Relaxed crystal structures

BaNi8As4 (I4/m), relaxed in r2SCAN:
{"group": "I4/m", "cell": {"a": 10.197, "c": 3.7}, "sites": [["Ba", "2a", 0, 0, 0], ["Ni", "8h", 0.0138, 0.3743, 0], ["Ni", "8h", 0.2283, 0.6567, 0], ["As", "8h", 0.2335, 0.4217, 0]]}

Ni7AlAs2 (I4/mmm), relaxed in r2SCAN:
{"group": "I4/mmm", "cell": {"a": 3.622, "c": 18.718}, "sites": [["Ni", "2a", 0, 0, 0], ["Ni", "4d", 0, 0.5, 0.25], ["Ni", "8g", 0, 0.5, 0.0917], ["Al", "2b", 0, 0, 0.5], ["As", "4e", 0, 0, 0.1696]]}

Ti3Ni4As4 (Immm), relaxed in r2SCAN:
{"group": "Immm", "cell": {"a": 12.301, "b": 6.767, "c": 3.655}, "sites": [["Ti", "2d", 0.5, 0, 0.5], ["Ti", "4e", 0.1132, 0, 0], ["Ni", "8n", 0.3215, 0.1984, 0], ["As", "4f", 0.2218, 0.5, 0], ["As", "4h", 0, 0.2163, 0.5]]}

BaPt2As2 (I4/mmm), relaxed in r2SCAN:
{"group": "I4/mmm", "cell": {"a": 4.527, "c": 20.504}, "sites": [["Ba", "4e", 0, 0, 0.1228], ["Pt", "4c", 0, 0.5, 0], ["Pt", "4e", 0, 0, 0.3048], ["As", "4d", 0, 0.5, 0.25], ["As", "4e", 0, 0, 0.4313]]}

BaPt2As2 (P-1), no spin, relaxed in r2SCAN:
{"group": "P-1", "cell": {"a": 4.641, "b": 9.242, "c": 10.167, "alpha": 91.93, "beta": 91.46, "gamma": 91.78}, "sites": [["Ba", "2i", 0.2269, 0.3701, 0.2601], ["Ba", "2i", 0.2445, 0.8615, 0.2472], ["Pt", "2i", 0.2456, 0.0912, 0.018], ["Pt", "2i", 0.256, 0.8804, 0.6049], ["Pt", "2i", 0.2591, 0.3782, 0.608], ["Pt", "2i", 0.3926, 0.64, 0.9779], ["As", "2i", 0.2326, 0.4075, 0.8599], ["As", "2i", 0.2431, 0.8643, 0.8762], ["As", "2i", 0.2476, 0.6269, 0.5002], ["As", "2i", 0.2497, 0.1249, 0.4997]]}

Ni5GaAs (P4/mmm), relaxed in r2SCAN:
{"group": "P4/mmm", "cell": {"a": 3.627, "c": 6.332}, "sites": [["Ni", "1a", 0, 0, 0], ["Ni", "4i", 0, 0.5, 0.2712], ["Ga", "1c", 0.5, 0.5, 0], ["As", "1b", 0, 0, 0.5]]}
